Relaxed crystal structures

MgAlSbTe (Pca21), relaxed in r2SCAN+rVV10:
{"group": "Pca2_1", "cell": {"a": 7.682, "b": 8.953, "c": 7.268}, "sites": [["Al", "4a", 0.0869, 0.1097, 0], ["Sb", "4a", 0.092, 0.119, 0.3666], ["Mg", "4a", 0.0852, 0.6353, 0.0089], ["Te", "4a", 0.0669, 0.6344, 0.3939]]}

MgAlSbSe (Pca21), relaxed in r2SCAN+rVV10:
{"group": "Pca2_1", "cell": {"a": 7.412, "b": 8.484, "c": 7.049}, "sites": [["Al", "4a", 0.0735, 0.1266, 0], ["Sb", "4a", 0.0906, 0.129, 0.3751], ["Mg", "4a", 0.0967, 0.6214, 0.0371], ["Se", "4a", 0.0749, 0.6242, 0.4065]]}

MgAlSbTe (Pmn21), relaxed in r2SCAN+rVV10:
{"group": "Pmn2_1", "cell": {"a": 4.409, "b": 8.94, "c": 6.335}, "sites": [["Al", "2a", 0, 0.1108, 0], ["Sb", "2a", 0, 0.8802, 0.7365], ["Mg", "2a", 0, 0.636, 0.0102], ["Te", "2a", 0, 0.3677, 0.7799]]}

MgAlSbTe (Pca21), relaxed in r2SCAN+rVV10:
{"group": "Pca2_1", "cell": {"a": 7.697, "b": 8.95, "c": 14.504}, "sites": [["Al", "4a", 0.2524, 0.1101, 0], ["Al", "4a", 0.5747, 0.11, 0.25], ["Sb", "4a", 0.2535, 0.1195, 0.1832], ["Sb", "4a", 0.5697, 0.1193, 0.434], ["Mg", "4a", 0.2472, 0.6367, 0.0041], ["Mg", "4a", 0.5783, 0.6342, 0.2543], ["Te", "4a", 0.231, 0.6349, 0.1967], ["Te", "4a", 0.5992, 0.6325, 0.4467]]}

MgAlSbTe (Pca21), relaxed in r2SCAN+rVV10:
{"group": "Pca2_1", "cell": {"a": 7.706, "b": 8.943, "c": 21.746}, "sites": [["Al", "4a", 0.2625, 0.1095, 0], ["Al", "4a", 0.5896, 0.1108, 0.1668], ["Al", "4a", 0.9149, 0.11, 0.3328], ["Sb", "4a", 0.2674, 0.119, 0.1229], ["Sb", "4a", 0.5921, 0.1209, 0.2892], ["Sb", "4a", 0.917, 0.1194, 0.4551], ["Mg", "4a", 0.2586, 0.6344, 0.0024], ["Mg", "4a", 0.5826, 0.6367, 0.1687], ["Mg", "4a", 0.9094, 0.6353, 0.3361], ["Te", "4a", 0.237, 0.6321, 0.1305], ["Te", "4a", 0.5645, 0.6328, 0.2971], ["Te", "4a", 0.8939, 0.6352, 0.4645]]}

MgAlSbTe (Pc), relaxed in r2SCAN+rVV10:
{"group": "Pc", "cell": {"a": 18.123, "b": 8.947, "c": 7.702, "beta": 90.51}, "sites": [["Al", "2a", 0, 0.1092, 0.2625], ["Al", "2a", 0.2001, 0.1108, 0.5945], ["Al", "2a", 0.399, 0.1111, 0.9245], ["Al", "2a", 0.598, 0.1104, 0.255], ["Al", "2a", 0.7984, 0.1088, 0.582], ["Sb", "2a", 0.1473, 0.1189, 0.2711], ["Sb", "2a", 0.347, 0.1206, 0.6001], ["Sb", "2a", 0.5459, 0.1209, 0.9309], ["Sb", "2a", 0.7448, 0.1202, 0.2601], ["Sb", "2a", 0.9455, 0.1178, 0.5809], ["Mg", "2a", 0.0014, 0.6356, 0.2585], ["Mg", "2a", 0.2009, 0.6361, 0.587], ["Mg", "2a", 0.4019, 0.6347, 0.9179], ["Mg", "2a", 0.6029, 0.6355, 0.2499], ["Mg", "2a", 0.803, 0.6351, 0.5847], ["Te", "2a", 0.1553, 0.6328, 0.2402], ["Te", "2a", 0.3548, 0.6326, 0.5722], ["Te", "2a", 0.5558, 0.6322, 0.9039], ["Te", "2a", 0.757, 0.6345, 0.2365], ["Te", "2a", 0.9571, 0.6354, 0.6065]]}

SrAlSbO (P63mc), relaxed in r2SCAN+rVV10:
{"group": "P6_3mc", "cell": {"a": 4.224, "c": 12.049}, "sites": [["Al", "2a", 0, 0, 0], ["O", "2a", 0, 0, 0.1449], ["Sr", "2b", "1/3", "2/3", 0.2044], ["Sb", "2b", "1/3", "2/3", 0.9122]]}

MgAlSbTe (Pmn21), relaxed in HSEsol:
{"group": "Pmn2_1", "cell": {"a": 4.392, "b": 8.909, "c": 6.304}, "sites": [["Al", "2a", 0, 0.111, 0], ["Sb", "2a", 0, 0.8809, 0.7363], ["Mg", "2a", 0, 0.6365, 0.0103], ["Te", "2a", 0, 0.3674, 0.7808]]}
